Relaxed point defects in SrZrGe2O7 (P21/c)

Each is one defect in a periodic cell, named by the atoms that it adds and removes. Nearby atoms may have rearranged, and its site needn't be the most stable one. Unless it was free, the lattice is the bulk crystal's, which may come from another functional.

Sr in place of one O atom (Ge16O55Sr9Zr8, charge -1, atomic moments summing to 0.7 μB), loosely relaxed in r2SCAN:
88
Lattice="-4.1658 0 -9.7677 7.9928 -8.0478 0.0405 -7.9928 -8.0478 -0.0405" pbc="T T T"
O -3.245 -3.065 -9.757
Ge -9.626 -10.367 -9.528
Ge -1.803 -10.383 -9.416
Ge -4.887 -10.067 -9.398
O -3.427 -11.026 -9.006
O -9.525 -8.655 -9.027
Ge -4.639 -2.138 -9.036
O -1.654 -8.741 -8.794
O -6.252 -10.828 -8.645
O -3.143 -6.279 -8.585
O -4.757 -8.562 -8.485
O -7.108 -5.739 -8.463
O -3.033 -14.257 -8.397
O -0.944 -11.435 -8.284
O 3.084 -8.525 -8.281
O 0.916 -5.602 -8.343
O -0.834 -3.348 -8.294
O -5.779 -3.266 -8.204
Sr 0.667 -8.114 -7.919
Sr -7.228 -8.273 -7.808
O -3.272 -2.106 -7.471
Zr -10.979 -8.081 -7.447
Zr -3.132 -7.952 -7.327
Zr 0.546 -12.079 -7.233
Zr -7.138 -11.898 -7.207
Sr -2.594 -4.506 -7.166
Sr -3.06 -12.293 -6.749
O -1.347 -7.224 -6.502
O -9.252 -7.685 -6.396
O -5.481 -12.636 -6.194
O -3.264 -9.699 -6.171
O 0.747 -10.295 -6.065
O -7.153 -10.153 -6.1
O -4.103 -6.773 -6.08
O 4.139 -6.826 -5.962
Sr -4.932 -2.758 -5.933
O -0.726 -12.974 -5.807
O -0.565 -4.649 -5.76
O 1.163 -7.005 -5.626
O -6.841 -7.088 -5.513
Ge -5.497 -5.812 -5.425
Ge -0.477 -6.348 -5.254
Ge 2.697 -6.14 -5.274
Ge -8.537 -6.613 -5.201
Ge -3.645 -9.677 -4.45
Ge -6.868 -10.046 -4.374
Ge 4.739 -9.337 -4.382
Ge 0.903 -9.696 -4.271
O 2.77 -8.989 -4.303
O -5.362 -9.157 -4.126
O -3.513 -11.391 -3.986
O -0.942 -9.679 -3.964
O -3.495 -3.209 -3.936
O -5.105 -5.789 -3.657
O 1.393 -11.352 -3.619
O -0.915 -6.442 -3.573
O 2.987 -5.906 -3.578
O -1.029 -14.577 -3.481
O 1.31 -3.539 -3.469
O -0.272 -1.301 -3.523
O -3.062 -8.456 -3.342
Sr -1.121 -11.998 -2.975
O 5.062 -8.764 -2.754
Sr -1.217 -3.688 -2.742
Zr -4.933 -4.031 -2.606
Zr -4.922 -12.153 -2.517
Zr -1.209 -8.241 -2.474
Zr 6.841 -8.217 -1.977
Sr 3.01 -7.837 -1.95
Sr -4.96 -7.736 -2.005
O -3.146 -12.672 -1.571
O -3.222 -4.639 -1.517
O -4.842 -10.365 -1.417
O 0.516 -7.593 -1.41
O 2.815 -10.346 -1.316
O -0.967 -9.988 -1.349
O -7.394 -7.483 -1.223
O 2.099 -13.162 -1.08
O 2.195 -5.357 -1.121
O -2.549 -7.416 -0.939
O -1.244 -1.857 -0.877
O 5.406 -7.289 -0.666
O -0.771 -5.14 -0.717
O -0.732 -13.081 -0.587
Ge 0.722 -6.086 -0.518
Ge -2.443 -5.73 -0.397
Ge 0.783 -13.994 -0.317
Ge -2.431 -13.627 -0.304

Sr in place of one O atom (Ge16O55Sr9Zr8, charge -3, atomic moments summing to 0.7 μB), loosely relaxed in r2SCAN:
88
Lattice="-4.1658 0 -9.7677 7.9928 -8.0478 0.0405 -7.9928 -8.0478 -0.0405" pbc="T T T"
Ge -4.792 -10.042 -9.43
Ge -1.721 -2.396 -9.374
Ge -1.525 -10.452 -9.294
Ge -5.081 -2.544 -9.07
O -3.341 -10.934 -9.033
O -9.6 -8.721 -8.963
O -3.286 -3.125 -8.951
O 0.32 -10.386 -8.889
O -1.731 -8.717 -8.81
O -6.143 -10.87 -8.672
O -4.788 -8.531 -8.487
O -3.169 -6.235 -8.549
O -7.007 -5.541 -8.541
O -3.28 -14.232 -8.404
O 0.986 -5.581 -8.391
O -1.378 -11.916 -8.181
O -0.791 -3.329 -8.194
O 3.171 -8.949 -8.059
Sr 0.674 -8.143 -7.963
Sr -7.223 -8.219 -7.862
Zr -11.01 -8.066 -7.481
Zr 0.405 -11.862 -7.431
Zr -3.126 -7.992 -7.354
Zr -7.058 -11.888 -7.229
Sr -2.553 -4.552 -6.981
Sr -3.131 -12.284 -6.672
O -9.218 -7.451 -6.58
O -1.318 -7.189 -6.533
O -2.859 -1.745 -6.305
O -3.23 -9.678 -6.158
O -5.5 -12.73 -6.148
O 0.708 -10.173 -6.097
O -6.995 -10.13 -6.139
O -4.025 -6.742 -6.066
Sr -5.001 -2.647 -6.07
O 4.204 -6.867 -5.897
O -0.672 -12.82 -5.729
O -0.46 -4.658 -5.72
O 1.213 -7.088 -5.643
O -6.795 -7.004 -5.622
Ge -5.434 -5.74 -5.515
Ge -8.493 -6.502 -5.295
Ge -0.406 -6.379 -5.278
Ge 2.73 -6.228 -5.233
Ge -6.686 -10.053 -4.409
Ge -3.305 -9.683 -4.376
Ge -3.178 -1.38 -4.36
Ge 0.859 -9.626 -4.258
O 2.98 -8.998 -4.335
O -5.171 -9.233 -4.087
O -3.492 -3.251 -4.074
O -3.53 -11.44 -3.974
O -1.383 -9.802 -4.04
O 1.382 -11.314 -3.671
O -5.174 -5.745 -3.714
O -0.999 -14.647 -3.565
O -8.104 -9.347 -3.627
O -0.854 -6.455 -3.599
O 2.953 -5.997 -3.524
O 1.361 -3.579 -3.529
O -3.086 -8.267 -3.299
Sr -1.115 -12.048 -3.073
Sr -1.15 -3.757 -2.934
O 5.103 -8.973 -2.571
Zr -4.951 -3.99 -2.647
Zr -4.907 -12.195 -2.54
Zr -1.199 -8.286 -2.536
Sr -5.011 -7.685 -2.074
Zr -1.051 -0.248 -2.084
Sr 2.984 -7.979 -1.921
O -3.161 -4.632 -1.676
O -3.133 -12.724 -1.595
O -0.995 -9.976 -1.375
O 0.505 -7.583 -1.389
O -5.082 -10.475 -1.336
O 2.715 -10.447 -1.3
O -7.401 -7.445 -1.224
O 2.221 -13.277 -1.106
O 2.174 -5.315 -1.092
O -0.882 -1.999 -1.012
O -2.515 -7.388 -0.909
O -0.727 -5.079 -0.785
O -0.675 -12.998 -0.704
O 5.605 -7.313 -0.653
Ge 0.723 -6.087 -0.49
Ge -2.414 -5.675 -0.486
Ge 0.807 -13.938 -0.345
Ge -2.332 -13.632 -0.342

Sr in place of one Zr atom (Ge16O56Sr9Zr7, charge -2), relaxed in r2SCAN:
88
Lattice="-4.1658 0 -9.7677 7.9928 -8.0478 0.0405 -7.9928 -8.0478 -0.0405" pbc="T T T"
Ge -9.653 -10.365 -9.484
Ge -4.895 -10.102 -9.392
Ge -4.991 -2.081 -9.436
Ge -1.751 -10.437 -9.327
O -9.242 -8.686 -9.191
O -3.419 -11.038 -9.046
O -3.37 -2.745 -9.029
O -6.31 -10.888 -8.753
O -1.651 -8.734 -8.821
O -6.15 -3.221 -8.785
O 2.811 -8.616 -8.586
O -4.726 -8.608 -8.453
O 0.918 -5.638 -8.494
O -3.447 -13.966 -8.428
O -3.194 -6.202 -8.448
O -7.001 -5.773 -8.428
O -0.983 -3.396 -8.235
O -0.946 -11.439 -8.144
Sr 0.643 -8.155 -7.856
Sr -7.235 -8.226 -7.828
Sr -11.093 -8.074 -7.538
Zr -3.06 -7.967 -7.351
Zr 0.775 -3.913 -7.256
Zr 0.814 -12.037 -7.212
Sr -3.004 -4.219 -6.904
Sr -2.999 -12.36 -6.755
O -9.095 -7.448 -6.496
O -1.288 -7.436 -6.43
O -5.588 -12.579 -6.194
O -7.083 -10.171 -6.236
O 0.967 -10.197 -6.243
O -3.214 -9.717 -6.181
O -5.466 -4.552 -6.149
O -3.16 -1.952 -6.087
O -3.898 -6.836 -5.919
O -0.655 -4.721 -5.816
O -3.737 -14.624 -5.712
O -0.57 -12.755 -5.705
O 1.195 -6.999 -5.643
O -6.749 -6.996 -5.504
Ge -8.472 -6.445 -5.267
Ge -0.471 -6.406 -5.278
Ge -5.292 -6.045 -5.216
Ge 2.684 -6.044 -5.245
Ge -6.849 -9.993 -4.516
Ge 1.208 -10.048 -4.513
Ge -3.689 -9.718 -4.494
Ge 4.368 -9.756 -4.418
O -5.342 -9.088 -4.182
O 2.681 -9.109 -4.168
O -3.596 -11.434 -4.038
O -0.213 -9.248 -3.871
O -8.215 -9.142 -3.864
O -3.527 -3.363 -3.8
O -0.939 -6.4 -3.588
O 1.262 -3.461 -3.57
O -0.944 -14.42 -3.527
O 1.363 -11.523 -3.534
O -4.995 -5.915 -3.504
O 2.637 -5.925 -3.486
O -2.891 -8.743 -3.28
O 5.087 -8.682 -3.237
Sr -1.18 -11.885 -3.044
Sr -1.202 -3.87 -2.97
Zr 2.976 -4.14 -2.52
Zr -1.114 -8.154 -2.403
Zr -4.946 -4.118 -2.449
Zr 6.849 -8.119 -2.306
Sr 3.085 -7.87 -1.954
Sr -4.904 -7.853 -1.863
O -3.212 -12.604 -1.658
O -5.225 -10.455 -1.453
O -3.176 -4.636 -1.499
O -1.051 -1.95 -1.403
O -0.956 -9.94 -1.349
O -7.458 -7.49 -1.286
O 0.608 -7.539 -1.344
O 2.878 -10.392 -1.248
O 2.125 -13.276 -1.016
O -2.449 -7.321 -0.956
O 5.357 -7.274 -0.964
O 2.217 -5.248 -0.975
O -0.801 -13.059 -0.856
O -0.679 -5.075 -0.737
Ge -2.463 -13.639 -0.463
Ge 0.659 -13.985 -0.363
Ge 0.778 -6.048 -0.407
Ge -2.355 -5.645 -0.341

Sr in place of one Zr atom (Ge16O56Sr9Zr7, charge -1, atomic moments summing to 0.9 μB), loosely relaxed in r2SCAN:
88
Lattice="-4.1658 0 -9.7677 7.9928 -8.0478 0.0405 -7.9928 -8.0478 -0.0405" pbc="T T T"
Ge -9.623 -10.389 -9.537
Ge -4.91 -10.104 -9.374
Ge -4.997 -2.041 -9.434
Ge -1.767 -10.431 -9.313
O -9.166 -8.727 -9.219
O -3.433 -11.041 -9.011
O -3.355 -2.669 -9.041
O -1.671 -8.726 -8.823
O -6.124 -3.193 -8.755
O -6.34 -10.875 -8.748
O 2.819 -8.57 -8.575
O -3.181 -6.194 -8.476
O 0.912 -5.661 -8.457
O -3.257 -13.99 -8.376
O -4.745 -8.604 -8.444
O -6.993 -5.761 -8.417
O -1.009 -3.458 -8.295
O -0.939 -11.417 -8.132
Sr -7.225 -8.206 -7.804
Sr 0.62 -8.192 -7.833
Sr -10.996 -8.225 -7.619
Zr -3.076 -7.952 -7.364
Zr 0.725 -3.898 -7.275
Zr 0.826 -12.026 -7.208
Sr -3.035 -4.222 -6.937
Sr -2.934 -12.255 -6.718
O -9.146 -7.414 -6.45
O -1.307 -7.432 -6.437
O -5.567 -12.534 -6.241
O -7.128 -10.179 -6.233
O 0.967 -10.191 -6.231
O -3.207 -9.702 -6.187
O -5.469 -4.538 -6.128
O -3.124 -1.973 -6.063
O -3.865 -14.636 -5.983
O -3.898 -6.815 -5.919
O -0.685 -4.706 -5.813
O -0.56 -12.737 -5.688
O 1.144 -6.977 -5.627
O -6.748 -6.989 -5.503
Ge -0.534 -6.391 -5.274
Ge 2.599 -5.998 -5.308
Ge -8.451 -6.42 -5.242
Ge -5.291 -6.034 -5.203
Ge 1.204 -10.052 -4.501
Ge -6.846 -10.02 -4.516
Ge -3.674 -9.713 -4.5
Ge 4.358 -9.769 -4.41
O -5.338 -9.113 -4.2
O 2.68 -9.101 -4.185
O -3.554 -11.435 -4.055
O -0.219 -9.257 -3.86
O -8.183 -9.147 -3.832
O -3.547 -3.358 -3.76
O -0.962 -6.394 -3.577
O 2.849 -5.954 -3.579
O 1.284 -3.51 -3.601
O -0.934 -14.406 -3.503
O 1.367 -11.521 -3.515
O -5.024 -5.916 -3.484
O -2.897 -8.736 -3.277
O 5.085 -8.645 -3.277
Sr -1.157 -11.874 -2.99
Sr -1.209 -3.871 -2.959
Zr 3.016 -4.147 -2.549
Zr -1.118 -8.161 -2.395
Zr -4.954 -4.123 -2.423
Zr 6.834 -8.127 -2.313
Sr -4.888 -7.86 -1.876
Sr 3.076 -7.887 -1.948
O -3.202 -12.6 -1.625
O -5.218 -10.463 -1.504
O -3.191 -4.644 -1.479
O 0.606 -7.548 -1.358
O -1.092 -1.94 -1.395
O -0.956 -9.947 -1.332
O 2.856 -10.399 -1.235
O -7.475 -7.523 -1.232
O 2.203 -5.283 -1.07
O 2.098 -13.287 -0.968
O 5.345 -7.284 -0.963
O -2.445 -7.326 -0.945
O -0.81 -13.075 -0.741
O -0.681 -5.068 -0.733
Ge -2.491 -13.662 -0.43
Ge 0.773 -6.053 -0.432
Ge 0.644 -14.022 -0.337
Ge -2.353 -5.652 -0.334

Zr in place of one O atom (Ge16O55Sr8Zr9, charge +2), loosely relaxed in r2SCAN:
88
Lattice="-4.1658 0 -9.7677 7.9928 -8.0478 0.0405 -7.9928 -8.0478 -0.0405" pbc="T T T"
Ge -1.735 -10.432 -9.42
Ge -4.894 -10.074 -9.354
Ge -4.887 -2.107 -9.432
Ge -1.748 -2.459 -9.34
O -3.412 -11.039 -9.109
O -3.425 -3.059 -9.088
O -9.575 -8.79 -8.895
O -1.617 -8.72 -8.93
O -6.347 -2.819 -8.795
O -6.295 -10.868 -8.661
O 3.324 -8.602 -8.568
O -3.199 -14.237 -8.514
O -7.111 -5.685 -8.465
O -4.695 -8.595 -8.401
O -3.224 -6.155 -8.428
O 1.014 -5.694 -8.399
O -0.993 -11.427 -8.197
O -0.982 -3.456 -8.137
Sr 0.817 -8.269 -7.863
Sr -7.21 -8.272 -7.845
Zr -11.03 -7.946 -7.459
Zr -2.95 -7.923 -7.389
Zr 0.776 -11.94 -7.261
Zr 0.787 -3.964 -7.217
Sr -3.061 -12.203 -6.859
Sr -2.992 -4.229 -6.769
O -9.26 -7.29 -6.623
O -1.124 -7.549 -6.523
O -5.509 -4.641 -6.352
O -7.116 -10.193 -6.164
O 0.998 -10.177 -6.21
O -3.23 -1.649 -6.235
O -5.516 -12.594 -6.147
O -3.313 -9.59 -6.123
O 4.049 -6.871 -5.947
O -3.488 -6.585 -5.879
O -0.813 -12.569 -5.77
O -0.607 -4.764 -5.761
Ge -5.252 -6.315 -5.73
O 1.209 -7.045 -5.556
Ge -0.518 -14.278 -5.38
Ge -0.487 -6.48 -5.295
Ge 2.664 -6.08 -5.236
Ge -6.826 -10.147 -4.461
Ge 1.126 -10.056 -4.478
Ge 4.244 -9.716 -4.53
Ge -3.694 -9.587 -4.423
O 2.608 -9.11 -4.118
O -5.433 -9.035 -4.06
O -3.56 -3.352 -4.032
O -3.632 -11.287 -3.93
O -8.019 -8.963 -3.855
O -0.323 -9.322 -3.836
Zr -6.838 -7.207 -3.744
O -5.257 -5.981 -3.688
O 1.306 -11.566 -3.562
O -0.938 -6.46 -3.599
O -0.93 -14.469 -3.458
O 2.96 -5.924 -3.52
O 1.233 -3.527 -3.438
O 5.075 -8.711 -3.343
O -2.964 -8.589 -3.198
Sr -1.23 -11.818 -2.974
Sr -1.243 -4.012 -3.018
Zr -4.954 -4.129 -2.586
Zr -1.097 -8.151 -2.363
Zr 3.045 -4.149 -2.449
Zr 6.602 -8.174 -2.254
Sr 2.981 -7.868 -1.877
O -3.211 -4.815 -1.678
O -3.182 -12.675 -1.575
O -7.297 -7.412 -1.622
Sr -4.656 -7.989 -1.513
O -0.983 -1.904 -1.402
O 2.914 -10.451 -1.345
O -5.099 -10.445 -1.3
O -1.018 -9.936 -1.303
O 0.564 -7.479 -1.317
O 2.16 -13.245 -1.082
O 2.158 -5.231 -1.007
O -0.758 -13.144 -0.764
O -2.417 -7.407 -0.777
O 5.371 -7.348 -0.833
O -0.763 -5.03 -0.713
Ge 0.747 -14.02 -0.448
Ge -2.43 -13.678 -0.37
Ge 0.716 -5.98 -0.374
Ge -2.414 -5.669 -0.364

Zr in place of one O atom (Ge16O55Sr8Zr9, charge +4), loosely relaxed in r2SCAN:
88
Lattice="-4.1658 0 -9.7677 7.9928 -8.0478 0.0405 -7.9928 -8.0478 -0.0405" pbc="T T T"
Ge -5.009 -2.127 -9.459
Ge -1.827 -2.408 -9.387
Ge -1.854 -10.399 -9.346
Ge -4.985 -9.994 -9.329
O -3.547 -10.969 -9.034
O -3.495 -2.965 -8.988
O -9.846 -8.753 -8.874
O -1.762 -8.704 -8.764
Sr -7.665 -7.913 -8.754
O -6.465 -2.821 -8.831
O -7.084 -5.591 -8.588
O -2.988 -14.255 -8.498
O 3.036 -8.635 -8.458
O -4.852 -8.449 -8.384
O 0.954 -5.666 -8.409
O -3.201 -6.038 -8.334
O -6.289 -10.426 -8.183
O -0.951 -3.335 -8.177
O -1.098 -11.401 -8.142
Sr 0.627 -8.269 -7.831
Zr 4.638 -8.029 -7.522
Zr -2.999 -7.775 -7.389
Zr 0.723 -11.955 -7.284
Zr 0.71 -4.032 -7.183
Sr -2.971 -12.42 -6.792
Sr -2.996 -3.992 -6.693
Zr -5.767 -8.973 -6.508
O -5.439 -4.455 -6.38
O -5.491 -12.689 -6.271
O -7.447 -7.835 -6.312
O 0.752 -10.168 -6.19
O -3.653 -9.661 -6.204
O -1.45 -7.373 -6.24
O -3.081 -1.494 -6.191
O -0.578 -13.123 -6.061
O -4.631 -7.207 -6.081
O 4.097 -6.871 -5.96
O -6.961 -10.51 -5.848
O -0.641 -4.712 -5.74
O 1.148 -7.023 -5.593
Ge 2.672 -6.108 -5.26
Ge -7.792 -6.399 -5.192
Ge -0.471 -6.388 -5.161
Ge -5.49 -5.827 -5.248
Ge 1.161 -10.006 -4.501
Ge 4.344 -9.488 -4.482
Ge -3.664 -9.741 -4.416
O -5.455 -9.167 -4.229
O 2.618 -9.012 -4.226
Ge -6.941 -10.234 -4.106
O -3.54 -3.14 -4.038
O -3.501 -11.408 -3.929
O -4.575 -5.672 -3.753
O -0.425 -1.337 -3.822
O -0.727 -14.546 -3.657
O 1.353 -11.566 -3.664
O -0.198 -9.275 -3.661
O -0.894 -6.347 -3.477
O 2.931 -5.905 -3.548
O -2.93 -8.572 -3.389
O 5.019 -8.451 -3.261
O 1.254 -3.649 -3.182
Sr -1.295 -3.818 -3.02
Sr -1.107 -11.892 -2.866
Zr -4.909 -3.954 -2.58
Zr -1.149 -8.085 -2.357
Zr 3.111 -4.214 -2.357
Zr 6.829 -8.111 -2.341
Sr -4.952 -7.599 -2.235
Sr 3.001 -7.826 -1.887
O -3.174 -4.321 -1.567
O -3.1 -12.724 -1.538
O -7.407 -7.533 -1.362
O -0.965 -1.889 -1.395
O -5.081 -10.411 -1.31
O 2.701 -10.328 -1.279
O 2.165 -13.305 -1.247
O -1.366 -9.866 -1.19
O 0.44 -7.492 -1.137
O -2.631 -7.086 -1.116
O 2.244 -5.355 -0.931
O 5.452 -7.416 -0.815
O -0.694 -4.911 -0.705
O -0.702 -13.128 -0.622
Ge -2.4 -5.418 -0.476
Ge 0.811 -14.065 -0.442
Ge -2.367 -13.783 -0.358
Ge 0.711 -5.937 -0.322

Zr in place of one O atom (Ge16O55Sr8Zr9, charge +6), loosely relaxed in r2SCAN:
88
Lattice="-4.1658 0 -9.7677 7.9928 -8.0478 0.0405 -7.9928 -8.0478 -0.0405" pbc="T T T"
Ge -1.782 -2.328 -9.375
Ge -4.878 -2.077 -9.42
Ge -4.825 -10.202 -9.333
Ge -1.688 -10.654 -9.174
O -3.428 -3.014 -9.083
O -3.386 -11.228 -9.013
O -6.244 -11.138 -8.897
O -9.74 -8.667 -8.921
O -6.412 -2.737 -8.91
O -1.641 -8.9 -8.823
O 3.23 -8.572 -8.551
O 0.831 -5.746 -8.634
O -3.104 -6.159 -8.477
O -7.009 -5.621 -8.547
O -3.413 -14.162 -8.358
O -4.737 -8.733 -8.36
O -1 -3.331 -8.198
Sr -7.204 -8.153 -8.133
O -0.975 -11.599 -7.856
Sr 0.699 -8.286 -7.816
Zr -11.055 -7.936 -7.515
Zr -3.043 -7.958 -7.402
Zr -6.984 -3.874 -7.429
Zr 0.717 -3.953 -7.344
Sr -3.179 -12.207 -6.75
Sr -2.937 -4.25 -6.822
O -9.263 -7.432 -6.583
O -1.233 -7.515 -6.519
O -7.155 -10.13 -6.371
O -5.429 -4.528 -6.259
O -5.61 -12.63 -6.24
O 1.046 -10.194 -6.207
O -3.111 -9.722 -6.207
O -3.324 -1.533 -6.235
O -6.761 -6.89 -5.886
O -3.818 -6.797 -5.911
O -0.591 -4.792 -5.842
O -3.763 -14.696 -5.583
O 1.177 -7.108 -5.556
Ge -0.541 -6.492 -5.308
Ge -5.274 -6.036 -5.336
Ge 2.538 -6.047 -5.273
Ge -8.319 -7.212 -5.169
Ge -6.729 -9.913 -4.713
Ge 1.244 -9.92 -4.496
Ge -3.576 -9.709 -4.534
Ge 4.313 -9.619 -4.49
O -5.251 -9.05 -4.288
O -3.62 -11.475 -4.109
O -8 -8.68 -4.102
O 2.708 -8.966 -4.031
O -1.116 -14.19 -3.926
O -3.483 -3.194 -3.91
O -0.194 -9.192 -3.835
O 1.403 -11.426 -3.564
O -1.009 -6.432 -3.627
O -5.263 -5.903 -3.603
O 1.197 -3.235 -3.571
Zr -3.127 -14.422 -3.493
O 5.248 -8.404 -3.505
O 2.868 -5.838 -3.508
O -2.838 -8.881 -3.192
Sr -1.207 -4.01 -3.086
Sr -1.027 -11.529 -2.911
Zr -5.121 -11.886 -2.538
Zr -4.958 -4.13 -2.526
Zr -1.095 -8.101 -2.352
Zr -0.919 -0.182 -2.194
O -3.176 -12.833 -1.986
Sr -4.822 -7.75 -1.984
O -3.181 -4.82 -1.786
Sr 2.728 -8.234 -1.527
O 5.441 -7.146 -1.388
O -0.902 -1.95 -1.424
O -5.042 -10.278 -1.31
O -0.735 -9.845 -1.269
O -7.432 -7.378 -1.32
O 0.547 -7.311 -1.323
O 2.988 -10.612 -1.091
O 2.06 -4.921 -1.083
O 2.22 -13.279 -0.946
O -0.75 -13.036 -0.854
O -2.498 -7.39 -0.88
O -0.777 -4.923 -0.701
Ge -2.419 -13.57 -0.521
Ge -2.406 -5.657 -0.472
Ge 0.725 -5.822 -0.383
Ge 0.733 -13.894 -0.322

Zr in place of one O atom (Ge16O55Sr8Zr9, charge -2), loosely relaxed in r2SCAN:
88
Lattice="-4.1658 0 -9.7677 7.9928 -8.0478 0.0405 -7.9928 -8.0478 -0.0405" pbc="T T T"
Ge -1.846 -10.539 -9.475
Ge -4.897 -2.049 -9.383
Ge -4.95 -10.053 -9.314
Ge -1.773 -2.508 -9.305
O -3.464 -3.039 -9.008
O -3.519 -11 -8.884
O -9.572 -8.843 -8.861
O -1.75 -8.814 -8.886
O -6.405 -2.748 -8.842
O -6.438 -10.726 -8.666
O -3.146 -14.235 -8.551
O -4.772 -8.515 -8.471
O -7.218 -5.736 -8.509
O 0.912 -5.648 -8.523
O 3.293 -8.593 -8.436
O -3.097 -6.13 -8.416
O -1.021 -11.439 -8.211
O -1.055 -3.558 -8.134
Sr 0.718 -8.315 -7.973
Sr -7.205 -8.317 -7.744
Zr -10.995 -7.926 -7.43
Zr -3.052 -7.913 -7.356
Zr 0.757 -11.947 -7.302
Zr 0.74 -3.928 -7.196
Sr -3.011 -12.265 -6.792
Sr -3.005 -4.194 -6.672
O -9.253 -7.248 -6.602
O -5.476 -4.684 -6.633
O -1.158 -7.714 -6.509
O -5.535 -12.629 -6.275
O 1.019 -10.203 -6.23
O -3.113 -1.591 -6.206
O -7.362 -10.248 -6.139
O -3.402 -9.595 -6.126
O 4.102 -6.762 -5.94
Ge -5.261 -6.366 -5.889
O -0.726 -12.608 -5.772
O -3.397 -6.508 -5.848
O -0.599 -4.866 -5.807
O 1.195 -7.099 -5.705
Ge -8.251 -6.279 -5.469
Ge -0.518 -6.577 -5.352
Ge 2.613 -6.1 -5.328
Ge 1.39 -10.114 -4.521
Ge -7.456 -9.723 -4.412
Ge -3.744 -9.625 -4.415
Ge -3.31 -1.645 -4.444
O 2.865 -9.207 -4.206
O -3.698 -11.376 -4.047
O -3.523 -3.38 -3.997
O -1.333 -1.812 -3.995
O -5.2 -8.815 -3.823
Zr -6.521 -7.162 -3.767
O 1.41 -11.674 -3.667
O 0.065 -9.265 -3.739
O -0.732 -14.58 -3.595
O -0.912 -6.531 -3.639
O 2.662 -5.879 -3.597
O 1.185 -3.199 -3.505
O 4.928 -8.313 -3.281
O -2.671 -8.968 -3.189
Sr -1.203 -11.816 -3.015
Sr -1.177 -4.053 -2.996
O -5.046 -6.119 -2.776
Zr 2.858 -4.053 -2.614
Zr -4.893 -4.159 -2.537
Zr -0.962 -8.211 -2.385
Zr 6.726 -8.234 -2.42
Sr 2.992 -7.857 -1.942
O -3.256 -12.811 -1.783
O -7.199 -7.283 -1.588
Sr -4.54 -8.146 -1.478
O -3.132 -4.581 -1.51
O 2.937 -10.335 -1.352
O -0.822 -1.85 -1.356
O -0.915 -9.995 -1.285
O 0.612 -7.459 -1.28
O -5.07 -10.53 -1.244
O 2.094 -5.141 -1.083
O -2.346 -7.351 -0.911
O 5.504 -7.422 -0.862
O -0.815 -13.105 -0.789
O 1.887 -12.572 -0.838
O -0.731 -5.029 -0.625
Ge 0.777 -13.881 -0.475
Ge -2.483 -13.719 -0.495
Ge -2.396 -5.661 -0.357
Ge 0.758 -5.964 -0.342

Zr in place of one O atom (Ge16O55Sr8Zr9, charge -4), loosely relaxed in r2SCAN:
88
Lattice="-4.1658 0 -9.7677 7.9928 -8.0478 0.0405 -7.9928 -8.0478 -0.0405" pbc="T T T"
Ge -1.863 -10.605 -9.514
Ge -4.869 -1.968 -9.428
Ge -4.961 -10.101 -9.345
Ge -1.75 -2.445 -9.313
O -3.442 -2.974 -9.045
O -3.537 -11.043 -8.887
O -1.804 -8.878 -8.879
O -9.515 -8.798 -8.851
O -6.369 -2.648 -8.85
O -6.443 -10.773 -8.682
O -3.003 -14.183 -8.475
O -4.801 -8.571 -8.486
O 3.31 -8.505 -8.491
O -3.167 -6.137 -8.479
O 0.889 -5.663 -8.531
O -1.001 -11.483 -8.259
O -1.052 -3.518 -8.145
Sr 0.696 -8.402 -7.982
Sr -7.204 -8.384 -7.7
O -7.653 -5.992 -7.454
Zr 0.795 -12.056 -7.424
Zr -10.966 -7.911 -7.397
Zr -3.103 -7.911 -7.394
Zr 0.73 -3.951 -7.209
Sr -2.991 -12.215 -6.732
O -5.396 -4.674 -6.702
Sr -3.011 -4.198 -6.726
O -1.183 -7.73 -6.566
O -5.542 -12.62 -6.284
O -9.364 -7.514 -6.3
O -3.216 -1.645 -6.29
O 0.933 -10.312 -6.243
O -7.337 -10.297 -6.106
O -3.434 -9.57 -6.109
O 4.05 -6.766 -5.95
O -3.392 -6.511 -5.863
Ge -5.268 -6.353 -5.91
O -0.619 -4.897 -5.839
O 1.173 -7.105 -5.741
Ge -8.188 -6.252 -5.685
O -0.875 -12.602 -5.585
Ge -0.549 -6.617 -5.39
Ge 2.577 -6.095 -5.341
Ge 1.321 -10.148 -4.543
Ge -3.358 -1.656 -4.525
Ge -7.462 -9.702 -4.392
Ge -3.776 -9.575 -4.393
O 2.812 -9.234 -4.259
O -3.549 -3.395 -4.109
O -1.364 -1.823 -4.058
O -3.711 -11.328 -4.02
O -5.249 -8.784 -3.822
O 0.035 -9.249 -3.745
Zr -6.603 -7.1 -3.742
O -0.906 -6.553 -3.68
O 1.409 -11.68 -3.647
O 2.633 -5.85 -3.613
O 1.206 -3.186 -3.473
O 4.875 -8.315 -3.372
O -0.667 -14.561 -3.274
O -2.71 -8.869 -3.192
Sr -1.13 -11.956 -3.073
Sr -1.187 -4.088 -3.136
O -5.033 -6.067 -2.864
Zr -4.825 -4.14 -2.562
Zr 2.884 -4.036 -2.591
Zr 6.655 -8.223 -2.48
Zr -0.995 -8.17 -2.339
Sr 2.986 -7.87 -1.979
O -3.179 -12.782 -1.789
O -3.061 -4.556 -1.657
Sr -4.483 -8.024 -1.489
O -6.974 -7.291 -1.461
O 2.961 -10.312 -1.365
O -0.798 -1.802 -1.396
O -0.937 -10.01 -1.311
O 0.658 -7.472 -1.313
O -5.033 -10.491 -1.248
O 2.285 -5.237 -1.046
O 5.43 -7.434 -0.885
O -2.272 -7.197 -0.929
O -0.571 -4.954 -0.909
O 1.935 -12.538 -0.825
O -0.767 -13.157 -0.677
Ge -2.464 -13.741 -0.498
Ge 0.86 -13.882 -0.409
Ge 0.805 -5.936 -0.431
Ge -2.295 -5.415 -0.247
